Relaxed structures: Pbcn Mo2C(111) on Fm-3m Ni(100)

1 cell of Mo2C(111) on 8 of Ni(100), with [10-1] along [010]; the film is strained by +1.5% and −3.4% in the plane and +1.2% along its normal. The learned potential PET-MAD placed the film on the substrate, for up to three pairs of terminations. DFT then relaxed up to 6 Å on each side of the interface, with the rest of the substrate held and the rest of the film rigid, and the same atoms of each slab alone.

The interface (16 C, 32 Mo and 56 Ni atoms), relaxed in r2SCAN+rVV10:
104
Lattice="-4.9059 4.9059 0 -2.4529 -7.3588 0 0 0 38.4" pbc="T T F"
Ni -2.453 -4.906 7.675
Ni -4.906 -2.453 7.675
Ni -2.453 -2.453 7.675
Ni -4.906 0 7.675
Ni -2.453 0 7.675
Ni 0 0 7.675
Ni -4.906 2.453 7.675
Ni -2.453 2.453 7.675
Ni -3.679 -3.679 9.409
Ni -1.226 -3.679 9.409
Ni -6.132 -1.227 9.409
Ni -3.679 -1.226 9.409
Ni -1.226 -1.227 9.409
Ni -3.679 1.227 9.409
Ni -1.226 1.226 9.409
Ni -3.679 3.679 9.409
Ni -2.453 -4.906 11.144
Ni -4.906 -2.453 11.144
Ni -2.453 -2.453 11.144
Ni -4.906 0 11.144
Ni -2.453 0 11.144
Ni 0 0 11.144
Ni -4.906 2.453 11.144
Ni -2.453 2.453 11.144
Ni -3.679 -3.679 12.878
Ni -1.226 -3.679 12.878
Ni -6.132 -1.227 12.878
Ni -3.679 -1.226 12.878
Ni -1.226 -1.227 12.878
Ni -3.679 1.227 12.878
Ni -1.226 1.226 12.878
Ni -3.679 3.679 12.878
Ni -4.914 -4.877 14.619
Ni -2.452 -4.89 14.599
Ni -7.339 -2.445 14.608
Ni -4.889 -2.443 14.611
Ni -2.458 -2.437 14.621
Ni -4.896 -0.002 14.597
Ni -2.451 0.015 14.601
Ni -4.902 2.465 14.622
Ni -3.679 -6.114 16.267
Ni -6.06 -1.2 16.312
Ni -1.252 -1.193 16.332
Ni -6.117 1.243 16.308
Ni -3.702 1.201 16.334
Ni -6.128 -3.639 16.359
Ni -3.674 -3.617 16.364
Ni -3.656 -1.183 16.392
Ni -2.374 -4.895 17.926
Ni -2.482 -7.229 17.988
Ni -2.462 2.386 17.958
Ni -4.98 2.49 18.007
Ni -2.384 -2.417 18.204
Ni -4.821 -2.267 18.202
Ni -2.392 0.015 18.163
Ni -4.829 0.185 18.381
Mo -3.804 3.694 19.603
Mo -3.63 -4.039 19.782
Mo -6.325 -1.046 20.105
Mo -3.298 -1.232 20.297
C -4.675 0.293 20.381
C -3.415 -5.849 20.666
Mo -1.035 -3.052 20.785
Mo -3.018 1.434 21.085
C -3.093 -2.983 21.442
C -4.357 3.064 21.445
Mo -0.845 -0.263 21.652
Mo -5.188 -2.994 21.982
Mo -2.91 -4.81 22.441
Mo -4.999 -0.168 22.619
Mo -2.69 -1.999 23.188
Mo -4.63 2.623 23.418
C -4.744 -1.932 23.689
C -1.079 -0.72 23.672
Mo -2.451 0.833 23.893
Mo -6.812 -1.943 24.258
C -4.507 0.824 24.43
C -3.277 -5.299 24.457
Mo -4.631 -3.761 24.714
Mo -1.649 -4.021 24.932
Mo -4.315 -0.957 25.47
Mo -1.424 -1.192 25.725
Mo -4.068 1.861 26.233
Mo -3.535 -5.754 26.469
C -4.921 -4.247 26.746
C -1.229 -3 26.713
Mo -6.278 -2.686 26.942
Mo -3.286 -3.019 27.292
C -4.636 -1.444 27.479
C -0.952 -0.183 27.52
Mo -5.999 0.088 27.711
Mo -3.021 -0.147 27.966
Mo -0.832 -2 28.505
Mo -2.767 2.628 28.81
Mo -2.971 -6.604 29.327
Mo -4.857 -1.858 29.491
Mo -2.739 -3.741 29.921
C -6.309 -0.423 29.873
C -2.559 0.886 29.898
Mo -4.707 0.903 30.072
Mo -2.511 -1.004 30.524
C -4.728 -3.614 30.583
C -1.122 -2.534 30.69
Mo -4.329 3.664 30.719

The strained slab of Pbcn Mo2C(111) alone (16 C and 32 Mo atoms), relaxed in r2SCAN+rVV10:
48
Lattice="-4.9059 4.9059 0 -2.4529 -7.3588 0 0 0 25.6" pbc="T T F"
Mo -6.067 -3.359 7.173
Mo -3.633 -4.031 7.462
Mo -6.202 -0.961 8.022
C -3.412 -5.915 8.051
C -4.564 0.39 8.058
Mo -3.25 -1.146 8.241
Mo -5.876 1.872 8.62
Mo -2.963 1.572 8.807
C -4.327 3.189 8.913
C -3.045 -3.022 9.069
Mo -0.809 -0.199 9.312
Mo -5.13 -2.956 9.577
Mo -2.859 -4.815 10.083
Mo -4.893 -0.135 10.299
Mo -2.634 -1.986 10.845
Mo -4.583 2.677 11.033
C -1.038 -0.682 11.339
C -4.698 -1.919 11.355
Mo -2.407 0.887 11.535
Mo -6.768 -1.914 11.927
C -3.221 -5.26 12.112
C -4.455 0.901 12.099
Mo -4.601 -3.729 12.368
Mo -1.607 -3.967 12.585
Mo -4.279 -0.905 13.127
Mo -1.387 -1.139 13.382
Mo -4.031 1.913 13.89
Mo -3.499 -5.702 14.127
C -4.885 -4.194 14.403
C -1.192 -2.948 14.37
Mo -6.242 -2.633 14.599
Mo -3.249 -2.967 14.949
C -4.599 -1.391 15.136
C -0.916 -0.13 15.178
Mo -5.962 0.141 15.368
Mo -2.984 -0.095 15.623
Mo -0.795 -1.948 16.162
Mo -2.731 2.68 16.467
Mo -2.935 -6.552 16.984
Mo -4.82 -1.805 17.148
C -6.273 -0.37 17.53
Mo -2.702 -3.689 17.578
C -2.522 0.939 17.555
Mo -4.67 0.955 17.729
C -4.691 -3.562 18.24
Mo -2.475 -0.951 18.181
C -1.085 -2.481 18.347
Mo -4.293 3.716 18.376

The interface (16 C, 32 Mo and 56 Ni atoms), relaxed in r2SCAN+rVV10:
104
Lattice="-4.9059 4.9059 0 -2.4529 -7.3588 0 0 0 38.4" pbc="T T F"
Ni -2.453 -4.906 7.636
Ni -4.906 -2.453 7.636
Ni -2.453 -2.453 7.636
Ni -4.906 0 7.636
Ni -2.453 0 7.636
Ni 0 0 7.636
Ni -4.906 2.453 7.636
Ni -2.453 2.453 7.636
Ni -3.679 -3.679 9.371
Ni -1.226 -3.679 9.371
Ni -6.132 -1.227 9.371
Ni -3.679 -1.226 9.371
Ni -1.226 -1.227 9.371
Ni -3.679 1.227 9.371
Ni -1.226 1.226 9.371
Ni -3.679 3.679 9.371
Ni -2.453 -4.906 11.105
Ni -4.906 -2.453 11.105
Ni -2.453 -2.453 11.105
Ni -4.906 0 11.105
Ni -2.453 0 11.105
Ni 0 0 11.105
Ni -4.906 2.453 11.105
Ni -2.453 2.453 11.105
Ni -3.679 -3.679 12.84
Ni -1.226 -3.679 12.84
Ni -6.132 -1.227 12.84
Ni -3.679 -1.226 12.84
Ni -1.226 -1.227 12.84
Ni -3.679 1.227 12.84
Ni -1.226 1.226 12.84
Ni -3.679 3.679 12.84
Ni -4.909 -4.896 14.578
Ni -2.446 -4.896 14.574
Ni -7.352 -2.456 14.561
Ni -4.909 -2.436 14.561
Ni -2.437 -2.439 14.565
Ni -4.905 0.02 14.567
Ni -2.455 0.012 14.56
Ni -4.889 2.461 14.569
Ni -3.693 -3.643 16.246
Ni -3.663 -6.13 16.262
Ni -6.119 -3.636 16.335
Ni -6.135 -1.242 16.293
Ni -3.689 -1.202 16.256
Ni -1.187 -1.21 16.278
Ni -6.105 1.256 16.29
Ni -3.661 1.274 16.322
Ni -2.474 -4.872 17.902
Ni -2.38 0.017 17.922
Ni -2.487 -2.347 17.982
Ni -4.93 -0.057 18.002
Ni -4.877 2.562 18.047
Ni -4.797 -4.872 18.14
Ni -4.832 -2.435 18.136
Ni -7.263 -2.272 18.282
C -3.713 -3.65 19.34
Mo -1.535 -3.747 19.745
Mo -3.545 0.929 19.794
C -4.851 2.496 19.907
Mo -1.339 -0.919 20.128
Mo -5.703 -3.61 20.289
C -7.058 -2.041 20.32
C -3.387 -0.903 20.637
Mo -3.549 -5.463 20.73
Mo -5.438 -0.869 21.076
Mo -3.243 -2.725 21.484
Mo -5.168 1.994 21.962
Mo -2.918 0.11 22.425
Mo -4.862 4.81 22.563
C -3.775 -5.927 22.797
C -4.989 0.167 22.871
Mo -5.119 -4.376 23.044
Mo -2.148 -4.713 23.375
C -3.496 -3.143 23.56
C -4.72 3.03 23.667
Mo -4.88 -1.623 23.876
Mo -1.907 -1.863 24.112
Mo -4.525 1.198 24.645
Mo -1.66 0.966 24.89
Mo -4.311 4.01 25.421
Mo -3.775 -3.598 25.625
C -5.145 -2.076 25.896
C -1.467 -0.841 25.893
Mo -6.497 -0.513 26.102
Mo -3.517 -0.84 26.47
C -3.646 -5.407 26.643
C -4.878 0.715 26.675
Mo -1.319 -2.64 26.938
Mo -3.263 2.007 27.118
Mo -1.034 0.176 27.684
Mo -5.492 -2.5 27.927
Mo -3.201 -4.375 28.409
Mo -5.052 0.258 28.727
C -5.291 -4.315 28.9
C -1.567 -3.131 29.02
Mo -2.936 -1.521 29.214
Mo -4.915 3.095 29.345
Mo -2.682 1.184 29.739
C -4.969 -1.457 29.878
C -1.327 -0.329 29.906
Mo -2.174 -6.339 30.02
Mo -4.638 -3.308 30.505
Mo -2.213 -3.896 30.784

The strained slab of Pbcn Mo2C(111) alone (16 C and 32 Mo atoms), relaxed in r2SCAN+rVV10:
48
Lattice="-4.9059 4.9059 0 -2.4529 -7.3588 0 0 0 25.6" pbc="T T F"
C -4.8 2.566 7.231
C -3.682 -3.719 7.283
Mo -1.614 -3.628 7.276
Mo -3.414 1.035 7.433
Mo -1.167 -0.826 7.83
Mo -5.609 -3.596 8.01
C -6.922 -1.967 7.989
C -3.337 -0.86 8.013
Mo -3.455 -5.44 8.453
Mo -5.367 -0.736 8.63
Mo -3.079 -2.601 9.102
Mo -5.05 2.052 9.432
Mo -2.881 0.172 9.944
Mo -7.26 -2.518 10.187
C -4.934 0.221 10.429
C -3.715 -5.896 10.454
Mo -5.062 -4.317 10.635
Mo -2.082 -4.652 10.992
C -3.438 -3.089 11.169
C -4.671 3.048 11.224
Mo -4.83 -1.574 11.462
Mo -1.838 -1.844 11.719
Mo -4.488 1.229 12.214
Mo -1.607 1 12.481
Mo -4.258 4.045 13.011
Mo -3.722 -3.563 13.216
C -5.092 -2.041 13.486
C -1.414 -0.807 13.484
Mo -6.444 -0.478 13.693
Mo -3.463 -0.806 14.06
C -3.593 -5.372 14.234
C -4.825 0.75 14.266
Mo -1.266 -2.605 14.529
Mo -3.21 2.042 14.709
Mo -0.981 0.211 15.275
Mo -5.439 -2.466 15.517
Mo -3.148 -4.34 15.999
Mo -4.999 0.293 16.318
C -5.238 -4.28 16.49
C -1.514 -3.096 16.611
Mo -2.883 -1.486 16.804
Mo -4.862 3.13 16.935
Mo -2.629 1.219 17.329
C -4.916 -1.422 17.469
C -1.274 -0.294 17.496
Mo -2.12 -6.304 17.611
Mo -4.585 -3.273 18.096
Mo -2.16 -3.861 18.375

The interface (16 C, 32 Mo and 56 Ni atoms), relaxed in r2SCAN+rVV10:
104
Lattice="-4.9059 4.9059 0 -2.4529 -7.3588 0 0 0 38.4" pbc="T T F"
Ni -2.453 -4.906 7.532
Ni -4.906 -2.453 7.532
Ni -2.453 -2.453 7.532
Ni -4.906 0 7.532
Ni -2.453 0 7.532
Ni 0 0 7.532
Ni -4.906 2.453 7.532
Ni -2.453 2.453 7.532
Ni -3.679 -3.679 9.266
Ni -1.226 -3.679 9.266
Ni -6.132 -1.227 9.266
Ni -3.679 -1.226 9.266
Ni -1.226 -1.227 9.266
Ni -3.679 1.227 9.266
Ni -1.226 1.226 9.266
Ni -3.679 3.679 9.266
Ni -2.453 -4.906 11.001
Ni -4.906 -2.453 11.001
Ni -2.453 -2.453 11.001
Ni -4.906 0 11.001
Ni -2.453 0 11.001
Ni 0 0 11.001
Ni -4.906 2.453 11.001
Ni -2.453 2.453 11.001
Ni -3.679 -3.679 12.735
Ni -1.226 -3.679 12.735
Ni -6.132 -1.227 12.735
Ni -3.679 -1.226 12.735
Ni -1.226 -1.227 12.735
Ni -3.679 1.227 12.735
Ni -1.226 1.226 12.735
Ni -3.679 3.679 12.735
Ni -2.446 -2.458 14.449
Ni -4.897 -4.887 14.457
Ni -2.43 -4.9 14.46
Ni -7.35 -2.436 14.48
Ni -4.898 -2.422 14.474
Ni -4.909 0.018 14.485
Ni -2.445 0.012 14.465
Ni -4.903 2.458 14.477
Ni -3.689 -6.09 16.183
Ni -6.122 -3.666 16.177
Ni -3.62 -3.676 16.153
Ni -6.145 -1.175 16.233
Ni -3.626 -1.176 16.179
Ni -1.237 -1.241 16.169
Ni -3.672 1.261 16.208
Ni -6.117 1.266 16.257
Ni -4.778 -2.445 17.74
Ni -0.141 -0.033 17.833
Ni -4.87 -4.854 17.919
Ni -2.486 -4.804 18.035
Ni -4.822 0.071 17.985
Ni -2.462 0.116 17.959
Ni -4.803 2.513 18.025
Ni -2.363 -2.304 18.089
Mo -6.156 -1.526 19.424
Mo -3.866 -3.491 19.849
C -2.256 -2.091 20.04
Mo -5.809 1.273 19.988
C -5.907 -3.365 20.241
Mo -3.539 -0.547 20.352
Mo -0.657 -0.846 20.648
C -1.989 0.739 20.812
C -5.61 -0.489 21.085
Mo -3.405 2.205 21.18
Mo -2.872 -5.392 21.447
Mo -5.397 -2.301 22.032
Mo -2.596 -2.538 22.218
Mo -5.242 0.508 22.804
Mo -2.24 0.243 22.94
C -2.409 -4.346 23.218
C -3.617 1.784 23.222
Mo -4.98 3.349 23.451
Mo -4.439 -4.357 23.807
C -5.807 -2.792 24.019
C -2.129 -1.539 24.005
Mo -2.28 -6.16 24.249
Mo -4.185 -1.508 24.511
Mo -1.948 -3.35 25.024
Mo -3.963 1.321 25.279
Mo -1.702 -0.534 25.79
Mo -6.064 -3.244 26.023
C -2.539 -6.629 26.274
C -3.764 -0.487 26.274
Mo -3.905 -5.07 26.497
Mo -5.819 -0.491 26.846
C -2.277 -3.841 27.054
C -3.482 2.334 27.073
Mo -3.631 -2.3 27.288
Mo -5.561 2.345 27.485
Mo -3.358 0.526 28.068
Mo -0.455 0.307 28.299
Mo -5.458 -4.068 28.903
Mo -2.514 -4.29 29.086
C -5.149 3.381 29.234
C -3.893 -2.818 29.456
Mo -5.256 -1.272 29.558
Mo -2.352 -1.476 29.716
Mo -5.014 1.533 30.112
C -2.367 -5.994 30.243
C -3.725 -0.024 30.266
Mo -2.038 1.231 30.347
Mo -4.755 4.389 30.865

The strained slab of Pbcn Mo2C(111) alone (16 C and 32 Mo atoms), relaxed in r2SCAN+rVV10:
48
Lattice="-4.9059 4.9059 0 -2.4529 -7.3588 0 0 0 25.6" pbc="T T F"
Mo -6.008 -1.458 7.072
C -5.924 -3.354 7.633
Mo -3.767 -3.287 7.623
C -2.112 -1.979 7.648
Mo -5.698 1.392 7.845
Mo -3.459 -0.484 8.159
C -1.901 0.851 8.417
Mo -0.582 -0.755 8.457
C -5.544 -0.479 8.687
Mo -3.279 2.32 8.877
Mo -2.776 -5.29 9.03
Mo -5.33 -2.299 9.625
Mo -2.537 -2.494 9.874
Mo -5.182 0.569 10.426
Mo -2.218 0.297 10.601
C -2.355 -4.319 10.861
C -3.569 1.856 10.886
Mo -4.938 3.423 11.093
Mo -4.397 -4.289 11.483
C -5.759 -2.725 11.652
C -2.085 -1.477 11.672
Mo -2.243 -6.102 11.913
Mo -4.149 -1.447 12.164
Mo -1.908 -3.296 12.678
Mo -3.922 1.375 12.934
Mo -1.661 -0.48 13.444
Mo -6.023 -3.19 13.677
C -2.499 -6.575 13.928
C -3.724 -0.433 13.928
Mo -3.865 -5.016 14.151
Mo -5.778 -0.437 14.5
C -2.237 -3.788 14.708
C -3.442 2.387 14.727
Mo -3.59 -2.246 14.942
Mo -5.521 2.399 15.14
Mo -3.318 0.58 15.722
Mo -0.415 0.361 15.954
Mo -5.418 -4.014 16.557
Mo -2.474 -4.236 16.74
C -5.109 3.435 16.888
C -3.852 -2.765 17.11
Mo -5.216 -1.218 17.213
Mo -2.312 -1.422 17.37
Mo -4.973 1.587 17.767
C -2.327 -5.94 17.897
C -3.685 0.03 17.92
Mo -1.998 1.285 18.002
Mo -4.714 4.443 18.519
